Relaxed point defects in ZnGa3ON3 (Pmn21)

Each is one defect in a periodic cell, named by the atoms that it adds and removes. Nearby atoms may have rearranged, and its site needn't be the most stable one. Unless it was free, the lattice is the bulk crystal's, which may come from another functional.

N in place of one Zn atom (Ga36N37O12Zn11, charge -3), loosely relaxed in r2SCAN:
96
Lattice="0 0 -10.3858 9.5665 0 -5.1929 0 -11.0916 0" pbc="T T T"
N 9.33 -9.675 -15.134
N 7.95 -2.398 -13.668
N 7.907 -7.744 -13.626
N 6.348 -5.089 -13.631
O 6.428 -10.511 -13.516
Ga 9.525 -8.902 -13.281
Ga 6.386 -8.694 -12.953
Ga 7.961 -5.968 -12.962
Ga 6.347 -3.243 -13.013
Zn 7.923 -0.594 -12.926
O 9.559 -10.741 -12.757
N 9.547 -8.629 -11.136
N 1.597 -5.963 -11.05
N 6.35 -3.246 -11.059
O 1.757 -0.657 -11.098
N 3.19 -8.725 -11.049
N 6.375 -8.706 -11.036
N 4.772 -6.009 -11.04
N 7.951 -5.951 -11.016
N 3.205 -3.262 -11.045
O 4.771 -0.533 -10.985
O 7.871 -0.607 -10.854
Zn 9.565 -10.548 -10.648
Zn 3.075 -10.579 -10.394
Zn 6.338 -10.556 -10.392
Ga 4.78 -7.86 -10.391
Ga 1.627 -7.811 -10.395
Ga 7.995 -7.837 -10.419
Ga 3.193 -5.085 -10.394
Ga 6.347 -5.082 -10.393
Ga 9.565 -5.082 -10.402
Ga 7.956 -2.412 -10.362
Ga 1.599 -2.337 -10.399
Ga 4.772 -2.335 -10.38
N 1.619 -7.841 -8.463
N 9.564 -5.111 -8.451
N 1.61 -2.385 -8.47
N 4.784 -2.351 -8.459
N 7.968 -2.434 -8.466
O 3.206 -10.548 -8.366
O 6.365 -10.519 -8.394
O 9.553 -10.533 -8.446
N 4.783 -7.872 -8.439
N 7.973 -7.851 -8.442
N -0.001 -5.091 -8.442
N 3.182 -5.113 -8.44
N 6.346 -5.109 -8.446
Zn 7.986 -0.536 -7.88
Ga 3.172 -8.737 -7.768
Ga 1.577 -6.031 -7.791
Ga 4.768 -6.031 -7.792
Ga 7.958 -5.999 -7.819
Ga 3.198 -3.254 -7.814
Ga 9.563 -3.262 -7.797
Ga 0.005 -3.231 -7.827
Ga 6.363 -3.249 -7.794
Zn 1.644 -0.552 -7.788
Ga 9.546 -8.777 -7.735
Ga 6.387 -8.736 -7.745
Zn 4.839 -0.507 -7.713
O 7.663 -0.782 -6.012
N 7.954 -5.886 -5.872
N 3.188 -3.273 -5.86
N 6.321 -3.286 -5.852
N -0.001 -3.236 -5.873
N 3.174 -8.731 -5.849
N 6.423 -8.706 -5.842
N 9.531 -8.574 -5.786
N 1.592 -5.983 -5.839
N 4.771 -6.037 -5.84
O 4.695 -0.587 -5.779
O 1.664 -0.598 -5.683
Zn 3.23 -10.582 -5.193
Ga 1.552 -7.863 -5.232
Ga 4.797 -7.912 -5.209
Ga 7.925 -7.69 -5.184
Ga 3.192 -5.105 -5.206
Ga 6.333 -5.084 -5.2
Ga 1.607 -2.391 -5.171
Ga 7.937 -2.385 -5.216
Ga 4.773 -2.334 -5.191
Zn 7.424 -10.302 -4.999
N 4.767 -7.864 -3.254
N 3.185 -5.108 -3.251
N 1.582 -2.401 -3.262
N 4.764 -2.348 -3.259
O 3.188 -10.526 -3.169
N 1.57 -7.866 -3.244
Ga 3.174 -8.726 -2.579
Ga 1.586 -6.016 -2.616
Ga 4.774 -6.02 -2.61
Ga 3.182 -3.243 -2.609
Zn 1.552 -0.517 -2.632
Zn 4.803 -0.477 -2.649
N 0.003 -3.237 -0.656
Ga 0.005 -5.062 -0.01

N in place of one Zn atom (Ga36N37O12Zn11, charge -2, atomic moments summing to 0.7 μB), loosely relaxed in r2SCAN:
96
Lattice="0 0 -10.3858 9.5665 0 -5.1929 0 -11.0916 0" pbc="T T T"
N 6.361 -5.081 -13.621
N 9.56 -5.113 -13.621
N 7.961 -2.39 -13.647
O 6.354 -10.527 -13.541
N 7.83 -7.768 -13.534
Ga 9.521 -8.788 -13.276
Ga 6.365 -3.236 -12.991
Zn 4.762 -0.507 -12.967
Zn 7.948 -0.538 -13.023
Ga 6.326 -8.727 -12.899
Ga 7.952 -5.972 -12.937
N 9.56 -8.635 -11.159
N 3.342 -8.749 -11.066
N 6.408 -8.745 -10.995
N 1.623 -5.992 -11.044
N 4.804 -5.993 -11.028
N 7.965 -5.959 -10.994
N 3.209 -3.259 -11.038
N 6.372 -3.237 -11.034
O 1.707 -0.637 -11.016
O 4.796 -0.553 -10.946
O 7.916 -0.592 -10.938
Zn 3.116 -10.586 -10.414
Zn 6.383 -10.593 -10.355
Ga 1.811 -7.827 -10.41
Ga 4.851 -7.84 -10.377
Ga 8.011 -7.847 -10.429
Ga 0.003 -5.13 -10.382
Ga 3.21 -5.082 -10.388
Ga 6.378 -5.071 -10.368
Ga 1.595 -2.364 -10.385
Ga 4.781 -2.359 -10.358
Ga 7.974 -2.378 -10.353
O 9.556 -10.559 -8.522
N 1.646 -7.836 -8.487
N 1.607 -2.399 -8.459
O 3.212 -10.545 -8.369
N 7.979 -7.884 -8.437
N 4.786 -7.85 -8.436
N 3.195 -5.105 -8.435
N 6.38 -5.113 -8.416
N 4.79 -2.364 -8.436
N 7.977 -2.391 -8.442
O 6.379 -10.547 -8.343
O 0.006 -10.644 -7.827
Ga 3.186 -8.736 -7.768
Ga 6.371 -8.733 -7.77
Ga 1.594 -6.021 -7.795
Ga 4.781 -6.011 -7.782
Ga 7.979 -6.043 -7.79
Ga 3.195 -3.254 -7.801
Ga 0.002 -3.244 -7.811
Ga 6.386 -3.249 -7.788
Zn 1.622 -0.549 -7.834
Zn 4.799 -0.515 -7.757
Zn 8.026 -0.517 -7.78
N 3.144 -8.742 -5.858
N 6.24 -8.742 -5.869
N 0.005 -3.236 -5.851
N 1.601 -5.971 -5.844
N 4.771 -5.997 -5.83
N 7.964 -6.044 -5.829
N 6.367 -3.27 -5.84
N 3.198 -3.239 -5.846
O 7.857 -0.652 -5.847
O 1.653 -0.588 -5.75
O 4.787 -0.547 -5.742
Zn 0 -10.542 -5.484
Ga 1.553 -7.847 -5.252
Zn 3.187 -10.584 -5.18
Zn 6.497 -10.573 -5.201
Ga 4.7 -7.851 -5.203
Ga 0.005 -5.08 -5.192
Ga 3.188 -5.077 -5.195
Ga 6.37 -5.093 -5.187
Ga 1.6 -2.371 -5.159
Ga 4.792 -2.36 -5.17
Ga 7.978 -2.364 -5.189
Ga 7.706 -7.831 -5.075
N 9.119 -9.068 -4.973
N 1.61 -7.858 -3.285
N 4.759 -7.847 -3.254
O 3.173 -10.546 -3.164
N 0.001 -5.123 -3.237
N 3.188 -5.097 -3.243
N 1.583 -2.379 -3.246
N 4.773 -2.352 -3.249
Ga 0.026 -8.787 -2.65
Ga 3.185 -8.734 -2.584
Ga 1.6 -6.025 -2.613
Ga 4.782 -6.005 -2.598
Ga 0 -3.268 -2.597
Ga 3.181 -3.239 -2.601
Zn 1.52 -0.504 -2.566
N 0.425 -8.863 -0.786
N 0.001 -3.284 -0.647

N in place of one Ga atom (Ga35N37O12Zn12, charge +2), loosely relaxed in r2SCAN:
96
Lattice="0 0 -10.3858 9.5665 0 -5.1929 0 -11.0916 0" pbc="T T T"
N 7.951 -2.391 -13.658
O 6.392 -10.538 -13.562
N 6.389 -5.142 -13.635
N 9.565 -5.065 -13.643
O 9.564 -10.655 -13.541
N 8.371 -7.923 -13.454
Ga 4.792 -6.016 -12.968
Ga 6.373 -3.251 -12.999
Zn 4.793 -0.535 -12.975
Zn 7.998 -0.537 -13.027
Ga 6.42 -8.793 -12.896
Ga 8.001 -5.876 -12.941
N 3.141 -8.718 -10.99
N 6.365 -8.744 -11.006
N 1.576 -6.03 -11.006
N 4.785 -6.007 -11.019
N 7.977 -5.956 -11.024
N 3.187 -3.262 -11.049
N 6.376 -3.24 -11.046
O 1.588 -0.567 -10.996
O 7.943 -0.529 -10.973
O 4.777 -0.559 -10.948
Zn 9.565 -10.609 -10.588
Zn 3.165 -10.603 -10.408
Ga 1.503 -7.879 -10.419
Ga 4.751 -7.846 -10.371
Ga 7.896 -7.783 -10.43
Ga 3.182 -5.103 -10.401
Ga 6.353 -5.07 -10.369
Ga 9.565 -5.038 -10.359
Ga 1.598 -2.379 -10.385
Ga 4.774 -2.386 -10.369
Ga 7.965 -2.36 -10.371
Zn 0.001 -10.622 -10.277
Zn 6.352 -10.601 -10.338
N 7.98 -7.87 -8.491
N 1.613 -2.392 -8.467
N 4.784 -2.379 -8.451
N 7.97 -2.362 -8.458
O 3.173 -10.54 -8.371
N 4.719 -7.876 -8.411
N 3.177 -5.141 -8.442
N 6.374 -5.122 -8.42
O 6.369 -10.535 -8.32
N 1.188 -7.922 -8.26
Ga 4.775 -6.016 -7.774
Ga 7.98 -6.011 -7.792
Ga -0.001 -3.192 -7.812
Ga 3.195 -3.25 -7.808
Ga 6.383 -3.249 -7.804
Zn 1.564 -0.536 -7.841
Zn 4.772 -0.536 -7.785
Zn 8.001 -0.51 -7.82
Ga 3.159 -8.796 -7.705
Ga 6.373 -8.725 -7.745
Ga 1.566 -5.869 -7.747
N 0.002 -8.207 -7.624
N 0.001 -8.501 -6.309
N 6.38 -3.258 -5.854
N 0.001 -3.213 -5.859
N 3.193 -3.241 -5.855
N 3.202 -8.744 -5.816
N 6.424 -8.719 -5.794
N 1.589 -5.955 -5.831
N 4.786 -6.008 -5.826
N 7.99 -6.032 -5.817
O 4.79 -0.557 -5.758
O 7.979 -0.565 -5.802
O 1.621 -0.528 -5.785
Zn 6.4 -10.604 -5.212
Ga 8.064 -7.879 -5.223
Ga 1.672 -7.783 -5.238
Ga 4.817 -7.847 -5.176
Ga 3.216 -5.07 -5.18
Ga 6.388 -5.1 -5.208
Ga 9.565 -5.066 -5.216
Ga 1.604 -2.359 -5.182
Ga 4.792 -2.383 -5.174
Ga 7.971 -2.377 -5.19
Zn 3.211 -10.602 -5.149
O 0.001 -10.507 -3.362
N 1.591 -7.868 -3.3
N 1.598 -2.361 -3.268
N 4.783 -2.377 -3.257
N 4.854 -7.876 -3.218
N 0.004 -5.101 -3.228
N 3.194 -5.121 -3.232
O 3.198 -10.534 -3.132
Ga 0.004 -8.759 -2.62
Ga 3.2 -8.724 -2.554
Ga 1.593 -6.012 -2.596
Ga 0.002 -3.229 -2.617
Ga 3.185 -3.248 -2.613
Zn 1.567 -0.509 -2.628
N -0.001 -8.816 -0.705
N 0.001 -3.241 -0.671

N in place of one Ga atom (Ga35N37O12Zn12, charge -2), loosely relaxed in r2SCAN:
96
Lattice="0 0 -10.3858 9.5665 0 -5.1929 0 -11.0916 0" pbc="T T T"
O 9.472 -0.13 -13.889
N 7.779 -7.716 -13.714
O 6.318 -10.529 -13.569
N 6.323 -5.069 -13.634
N 9.557 -5.068 -13.628
N 7.9 -2.428 -13.63
Ga 6.397 -8.692 -12.989
Ga 7.957 -6.001 -13.028
Ga 6.329 -3.261 -12.987
Ga 9.563 -3.197 -13.015
Zn 7.89 -0.538 -13.002
N 6.386 -8.722 -11.061
N 7.982 -5.95 -11.058
N 3.148 -8.706 -10.977
N 1.579 -6.017 -10.989
N 4.777 -5.99 -11.024
N 3.17 -3.238 -11.022
N 6.363 -3.226 -11.03
N 9.565 -3.214 -11.05
O 1.63 -0.549 -11.019
O 7.988 -0.522 -10.955
O 4.784 -0.552 -10.941
Ga 8.054 -7.841 -10.587
Zn 3.171 -10.572 -10.373
Zn 6.379 -10.559 -10.405
Ga 4.784 -7.846 -10.386
Ga 3.173 -5.097 -10.371
Ga 6.378 -5.088 -10.396
Ga 7.97 -2.354 -10.381
Ga 1.513 -7.88 -10.268
Ga 4.768 -2.375 -10.347
Ga 1.584 -2.324 -10.317
N 8.005 -7.859 -8.56
N 7.964 -2.368 -8.465
O 3.247 -10.537 -8.36
O 6.372 -10.536 -8.389
O 9.556 -10.509 -8.438
N 4.785 -7.862 -8.439
N 3.172 -5.134 -8.418
N 6.368 -5.108 -8.443
N 1.631 -2.35 -8.407
N 4.784 -2.379 -8.432
N 1.538 -7.903 -8.235
Ga 6.405 -8.706 -7.818
Ga 9.56 -8.703 -7.786
Ga 1.541 -6.018 -7.754
Ga 4.775 -6.023 -7.783
Ga 7.976 -6.017 -7.833
Ga 3.178 -3.265 -7.793
Ga 6.381 -3.258 -7.798
Ga 9.556 -3.23 -7.791
Zn 4.79 -0.531 -7.776
Zn 7.968 -0.509 -7.841
Zn 1.527 -0.337 -7.783
Ga 3.18 -8.747 -7.7
N 0.72 -9.028 -7.447
N 0.218 -8.672 -6.068
N 6.397 -8.722 -5.903
N 9.546 -8.722 -5.873
N 7.981 -5.973 -5.885
O 7.902 -0.566 -5.86
N 3.261 -8.715 -5.794
N 1.609 -5.953 -5.806
N 4.79 -5.987 -5.827
N 3.197 -3.232 -5.834
N 6.376 -3.231 -5.848
O 1.617 -0.542 -5.737
O 4.778 -0.547 -5.749
Zn 0.039 -10.499 -5.304
Zn 3.196 -10.558 -5.164
Zn 6.389 -10.551 -5.208
Zn 9.521 -10.535 -5.209
Ga 1.681 -7.807 -5.182
Ga 4.837 -7.839 -5.172
Ga 7.966 -7.828 -5.167
Ga 0.005 -5.058 -5.198
Ga 3.203 -5.07 -5.176
Ga 6.392 -5.084 -5.195
Ga 9.559 -5.069 -5.192
Ga 1.596 -2.358 -5.182
Ga 4.788 -2.367 -5.161
Ga 7.966 -2.336 -5.152
N 1.577 -2.357 -3.262
N 4.728 -7.86 -3.219
N 1.586 -7.833 -3.236
N 0 -5.082 -3.24
N 3.172 -5.091 -3.218
N 4.745 -2.342 -3.24
O 3.161 -10.517 -3.134
Ga 1.583 -5.999 -2.57
Ga 4.776 -6.013 -2.598
Ga 3.162 -3.236 -2.591
Zn 1.562 -0.505 -2.618
Zn 4.752 -0.502 -2.585
Ga 3.157 -8.7 -2.52
N -0.001 -3.208 -0.644

N in place of one Ga atom (Ga35N37O12Zn12, charge +1, atomic moments summing to 0.8 μB), loosely relaxed in r2SCAN:
96
Lattice="0 0 -10.3858 9.5665 0 -5.1929 0 -11.0916 0" pbc="T T T"
N 7.95 -2.392 -13.657
O 9.565 -10.695 -13.559
O 6.387 -10.542 -13.56
N 6.393 -5.141 -13.629
N 8.33 -7.887 -13.459
Ga 4.798 -6.021 -12.969
Ga 8.013 -5.915 -12.951
Ga 6.376 -3.261 -12.997
Zn 4.793 -0.53 -12.972
Zn 7.989 -0.541 -13.019
Ga 6.464 -8.778 -12.913
N 3.145 -8.72 -10.994
N 6.377 -8.736 -11.014
N 1.581 -6.032 -11.002
N 4.789 -6.007 -11.018
N 7.975 -5.945 -11.02
N 3.189 -3.262 -11.045
N 6.377 -3.237 -11.042
O 1.593 -0.569 -11.006
O 7.951 -0.53 -10.969
O 4.781 -0.556 -10.943
Zn 3.165 -10.6 -10.402
Ga 1.506 -7.885 -10.387
Ga 4.76 -7.852 -10.376
Ga 7.932 -7.783 -10.443
Ga 3.186 -5.107 -10.393
Ga 6.361 -5.071 -10.368
Ga 9.565 -5.036 -10.363
Ga 1.599 -2.378 -10.382
Ga 4.777 -2.385 -10.365
Ga 7.968 -2.352 -10.371
Zn 0.004 -10.621 -10.287
Zn 6.367 -10.59 -10.346
N 7.976 -7.87 -8.491
N 1.615 -2.394 -8.466
N 7.969 -2.362 -8.455
O 3.176 -10.544 -8.368
N 4.707 -7.881 -8.414
N 0.002 -5.053 -8.445
N 3.173 -5.14 -8.437
N 6.37 -5.124 -8.416
N 4.782 -2.378 -8.445
O 6.369 -10.534 -8.325
N 1.236 -7.886 -8.264
Ga 4.768 -6.022 -7.775
Ga 7.977 -6.018 -7.789
Ga 1.557 -5.915 -7.753
Ga 3.192 -3.261 -7.805
Ga 6.382 -3.25 -7.803
Ga 0 -3.202 -7.812
Zn 1.574 -0.542 -7.829
Zn 4.773 -0.531 -7.782
Zn 8.01 -0.501 -7.837
Ga 3.107 -8.781 -7.721
Ga 6.366 -8.721 -7.747
N 0.004 -8.26 -7.635
N 0.002 -8.541 -6.258
N 6.379 -3.258 -5.851
N 0 -3.207 -5.856
N 3.19 -8.737 -5.823
N 6.422 -8.717 -5.799
N 4.783 -6.006 -5.824
N 7.989 -6.032 -5.814
N 1.59 -5.945 -5.822
N 3.193 -3.237 -5.85
O 4.787 -0.555 -5.752
O 7.976 -0.566 -5.811
O 1.614 -0.53 -5.778
Zn -0.001 -10.519 -5.475
Zn 3.198 -10.591 -5.157
Zn 6.4 -10.598 -5.208
Ga 4.807 -7.851 -5.182
Ga 8.063 -7.883 -5.191
Ga 1.638 -7.784 -5.248
Ga 3.207 -5.071 -5.179
Ga 6.386 -5.103 -5.2
Ga 1.6 -2.352 -5.181
Ga 4.791 -2.382 -5.17
Ga 7.971 -2.376 -5.187
O 0.002 -10.503 -3.373
N 1.592 -7.868 -3.298
N 1.597 -2.364 -3.265
N 4.784 -2.376 -3.251
N 4.861 -7.882 -3.222
N 0.002 -5.103 -3.224
N 3.195 -5.123 -3.226
O 3.198 -10.533 -3.135
Ga 0.001 -8.758 -2.617
Ga 3.203 -8.721 -2.556
Ga 1.592 -6.018 -2.592
Ga 0 -3.233 -2.615
Ga 3.186 -3.25 -2.61
Zn 1.558 -0.502 -2.647
N 0.001 -8.811 -0.701
N 0.001 -3.242 -0.668
Ga 0.001 -5.073 -0.011

N in place of one Ga atom (Ga35N37O12Zn12, charge -1, atomic moments summing to 0.8 μB), loosely relaxed in r2SCAN:
96
Lattice="0 0 -10.3858 9.5665 0 -5.1929 0 -11.0916 0" pbc="T T T"
Zn 9.537 -10.569 -15.532
O 9.534 -11.071 -13.74
N 7.828 -7.751 -13.683
O 6.325 -10.536 -13.57
N 6.332 -5.074 -13.637
N 9.551 -5.082 -13.63
N 7.92 -2.414 -13.641
Ga 6.394 -8.7 -12.993
Ga 7.946 -6.007 -13.026
Ga 6.343 -3.255 -12.993
Ga 9.553 -3.221 -13.011
Zn 7.908 -0.536 -13.006
N 6.391 -8.725 -11.059
N 7.985 -5.946 -11.056
N 3.142 -8.712 -10.967
N 1.579 -6.036 -10.976
N 4.783 -5.993 -11.028
N 3.181 -3.25 -11.033
N 6.371 -3.227 -11.036
O 1.614 -0.562 -11.005
O 7.981 -0.518 -10.956
O 4.776 -0.553 -10.937
Ga 8.022 -7.816 -10.556
Zn 3.163 -10.586 -10.372
Zn 6.375 -10.565 -10.4
Ga 4.785 -7.845 -10.399
Ga 3.18 -5.103 -10.379
Ga 6.378 -5.084 -10.395
Ga 1.589 -2.358 -10.351
Ga 4.773 -2.38 -10.356
Ga 7.971 -2.349 -10.379
Ga 1.503 -7.892 -10.274
N 8.003 -7.866 -8.552
O 9.563 -10.497 -8.485
N 7.968 -2.362 -8.462
O 6.371 -10.543 -8.379
N 4.777 -7.859 -8.446
N 3.177 -5.145 -8.425
N 6.372 -5.108 -8.441
N 1.629 -2.421 -8.441
N 4.783 -2.376 -8.439
O 3.204 -10.54 -8.34
N 1.486 -7.902 -8.167
Ga 6.401 -8.717 -7.811
Ga 9.56 -8.716 -7.774
Ga 4.782 -6.015 -7.781
Ga 7.977 -6.017 -7.826
Ga 3.198 -3.279 -7.796
Ga 6.384 -3.249 -7.803
Ga 9.559 -3.234 -7.797
Zn 1.594 -0.536 -7.807
Zn 4.789 -0.529 -7.778
Zn 7.991 -0.502 -7.841
Ga 3.225 -8.749 -7.706
Ga 1.549 -5.963 -7.732
N 0.465 -8.734 -7.536
N 0.217 -8.597 -6.127
N 9.539 -8.751 -5.858
N 6.389 -8.729 -5.897
N 7.975 -5.992 -5.879
N 0 -3.206 -5.857
N 6.375 -3.237 -5.854
N 3.241 -8.729 -5.804
N 4.786 -5.99 -5.829
N 1.617 -5.924 -5.795
N 3.2 -3.222 -5.841
N 9.565 -3.23 -5.846
O 7.936 -0.567 -5.839
O 1.618 -0.53 -5.76
O 4.782 -0.547 -5.754
Zn 0.025 -10.485 -5.37
Zn 3.2 -10.571 -5.152
Zn 6.397 -10.565 -5.209
Ga 1.701 -7.765 -5.184
Ga 4.829 -7.845 -5.178
Ga 7.959 -7.843 -5.156
Ga 3.216 -5.053 -5.165
Ga 6.391 -5.09 -5.199
Ga 9.551 -5.084 -5.193
Ga 0.001 -5.047 -5.189
Ga 1.597 -2.353 -5.181
Ga 4.793 -2.364 -5.162
Ga 7.967 -2.355 -5.166
N 1.581 -2.356 -3.262
N 4.732 -7.861 -3.226
N 1.581 -7.843 -3.248
N 0.002 -5.088 -3.236
N 3.173 -5.095 -3.213
N 4.755 -2.348 -3.243
O 3.163 -10.52 -3.127
Ga 1.583 -6.005 -2.566
Ga 4.78 -6.011 -2.6
Ga 3.17 -3.235 -2.599
Zn 1.556 -0.504 -2.623
Zn 4.761 -0.507 -2.584
Ga 3.157 -8.706 -2.52

Zn in place of one O atom (Ga36N36O11Zn13, charge +2), loosely relaxed in r2SCAN:
96
Lattice="0 0 -10.3858 9.5665 0 -5.1929 0 -11.0916 0" pbc="T T T"
N 7.979 -7.884 -13.65
O 6.24 -10.503 -13.578
N 6.403 -5.089 -13.644
N 8.022 -2.254 -13.629
Ga 6.349 -8.683 -12.971
Ga 7.988 -6.021 -12.996
Ga 6.369 -3.264 -12.994
Zn 7.434 -0.59 -12.714
N 9.565 -8.756 -11.066
N 6.368 -8.717 -11.06
N 4.785 -5.967 -11.053
N 7.978 -5.991 -11.052
N 3.19 -8.704 -11.049
N 1.596 -5.969 -11.048
N 3.197 -3.221 -11.027
N 6.389 -3.223 -11.048
O 1.591 -0.531 -10.956
O 7.933 -0.552 -10.853
O 4.791 -0.546 -10.945
Zn 9.565 -10.569 -10.364
Zn 3.195 -10.544 -10.409
Ga 1.607 -7.813 -10.41
Ga 4.783 -7.812 -10.413
Ga 7.968 -7.842 -10.428
Ga 3.189 -5.082 -10.404
Ga 6.384 -5.09 -10.406
Ga 1.608 -2.364 -10.395
Ga 4.794 -2.368 -10.356
Zn 6.326 -10.513 -10.32
Ga 7.973 -2.404 -10.313
N 1.59 -7.883 -8.459
N 4.792 -7.823 -8.464
N 7.97 -7.83 -8.476
N 3.163 -5.091 -8.45
N 6.373 -5.08 -8.454
Zn 0.022 -0.573 -8.522
O 3.327 -10.503 -8.387
N 0.001 -5.085 -8.449
N 9.565 -5.088 -8.44
N 4.775 -2.353 -8.435
N 7.971 -2.363 -8.411
N 1.542 -2.25 -8.434
O 6.416 -10.499 -8.335
O 9.564 -10.512 -8.334
Ga 0.003 -8.796 -7.801
Ga 3.218 -8.684 -7.777
Ga 6.385 -8.669 -7.767
Ga 1.578 -6.021 -7.8
Ga 4.784 -5.983 -7.811
Ga 7.967 -5.986 -7.811
Ga -0.001 -3.287 -7.755
Ga 3.198 -3.267 -7.8
Ga 6.375 -3.253 -7.792
Zn 4.915 -0.521 -7.772
Zn 7.978 -0.511 -7.823
Zn 2.167 -0.603 -7.497
N 3.198 -8.72 -5.866
N 6.377 -8.705 -5.855
N 1.588 -5.99 -5.856
N 4.78 -5.967 -5.86
N 7.969 -5.969 -5.857
N 3.176 -3.223 -5.854
N 0.001 -3.231 -5.828
N 6.369 -3.221 -5.836
O 4.772 -0.548 -5.757
O 7.966 -0.532 -5.767
O 1.633 -0.554 -5.651
Zn 9.56 -10.496 -5.49
Zn 6.363 -10.544 -5.215
Ga 1.598 -7.843 -5.237
Ga 4.783 -7.812 -5.22
Ga 7.959 -7.811 -5.217
Ga -0.001 -5.1 -5.194
Ga 3.182 -5.09 -5.209
Ga 6.376 -5.082 -5.213
Ga 9.565 -5.082 -5.213
Ga 4.773 -2.369 -5.163
Ga 7.958 -2.364 -5.2
Zn 3.244 -10.513 -5.119
Ga 1.593 -2.406 -5.115
N 1.595 -7.832 -3.285
N 4.774 -7.822 -3.271
N 3.191 -5.081 -3.258
N 1.594 -2.364 -3.214
N 4.79 -2.352 -3.243
O 3.151 -10.502 -3.136
Ga 0 -8.659 -2.617
Ga 3.183 -8.671 -2.575
Ga 1.598 -5.988 -2.618
Ga 4.784 -5.982 -2.617
Ga 0 -3.256 -2.59
Ga 3.193 -3.253 -2.597
Zn 1.582 -0.511 -2.628
Zn 4.659 -0.523 -2.573
N -0.001 -8.647 -0.694
N -0.001 -3.217 -0.633

Zn in place of one O atom (Ga36N36O11Zn13, charge +4), loosely relaxed in r2SCAN:
96
Lattice="0 0 -10.3858 9.5665 0 -5.1929 0 -11.0916 0" pbc="T T T"
Zn 9.544 -1.033 -14.321
N 8.041 -2.288 -13.656
N 7.956 -7.845 -13.644
N 6.381 -5.066 -13.647
O 6.35 -10.518 -13.541
Ga 7.95 -5.967 -12.987
Ga 6.333 -3.26 -12.982
Ga 6.354 -8.692 -12.94
Ga 9.562 -3.337 -12.909
Zn 7.52 -0.648 -12.697
N 4.797 -5.988 -11.051
N 3.244 -3.243 -11.051
N 3.181 -8.72 -11.032
N 6.37 -8.723 -11.038
N 9.564 -8.723 -11.024
N 1.61 -5.96 -11.038
N 7.974 -5.98 -11.049
N 6.397 -3.211 -11.044
N 9.565 -3.233 -11.003
O 1.54 -0.565 -10.855
O 4.782 -0.53 -10.941
O 7.962 -0.542 -10.843
Ga 1.658 -2.461 -10.457
Zn 3.195 -10.55 -10.374
Ga 1.619 -7.799 -10.41
Ga 4.779 -7.828 -10.397
Ga 7.93 -7.816 -10.392
Ga 3.219 -5.096 -10.408
Ga 6.378 -5.086 -10.4
Ga 9.565 -5.105 -10.374
Ga 4.806 -2.346 -10.359
Zn 6.326 -10.519 -10.31
Ga 7.978 -2.4 -10.297
N 1.61 -7.842 -8.453
N 7.949 -7.812 -8.459
N 3.181 -5.063 -8.455
N 6.366 -5.076 -8.454
N 1.507 -2.275 -8.47
O 3.218 -10.518 -8.351
N 4.78 -7.835 -8.448
N 0 -5.102 -8.444
N 7.966 -2.36 -8.389
N 4.769 -2.323 -8.444
O 6.397 -10.506 -8.311
Ga 3.213 -8.691 -7.751
Ga 1.617 -5.966 -7.791
Ga 4.789 -5.991 -7.804
Ga 7.959 -5.969 -7.8
Ga 3.233 -3.256 -7.791
Ga 6.35 -3.253 -7.811
Zn 4.855 -0.497 -7.759
Zn 7.943 -0.513 -7.84
Ga 6.375 -8.672 -7.748
Ga 0.001 -8.402 -7.672
Zn 2.036 -0.642 -7.517
N 9.564 -8.592 -5.885
N 1.591 -5.98 -5.853
N 4.77 -5.987 -5.857
N 3.168 -3.209 -5.855
N 6.321 -3.241 -5.859
N 3.194 -8.723 -5.848
N 6.385 -8.719 -5.836
N 7.956 -5.958 -5.846
O 1.605 -0.543 -5.656
O 4.798 -0.53 -5.745
O 8.063 -0.564 -5.619
Ga 7.911 -2.474 -5.263
Zn 6.384 -10.548 -5.178
Ga 1.633 -7.818 -5.201
Ga 4.784 -7.829 -5.204
Ga 7.946 -7.797 -5.214
Ga 3.188 -5.084 -5.207
Ga 6.348 -5.095 -5.214
Ga 4.759 -2.346 -5.163
Zn 0 -10.551 -5.146
Zn 3.243 -10.522 -5.125
Ga 1.587 -2.4 -5.109
N 1.617 -7.813 -3.268
N 4.787 -7.836 -3.256
N 3.199 -5.076 -3.262
N 0 -5.096 -3.243
N 1.597 -2.365 -3.203
N 4.795 -2.325 -3.249
O 0.001 -10.494 -3.057
O 3.172 -10.505 -3.128
Zn 1.631 -0.518 -2.658
Ga 3.193 -8.674 -2.558
Ga 0.001 -8.581 -2.636
Ga 1.61 -5.97 -2.606
Ga 4.777 -5.993 -2.611
Ga 0 -3.269 -2.604
Ga 3.214 -3.253 -2.618
Zn 4.709 -0.497 -2.57
Zn 0.024 -10.446 -0.649
N 0.003 -3.245 -0.646
Ga 0.001 -5.105 -0.016
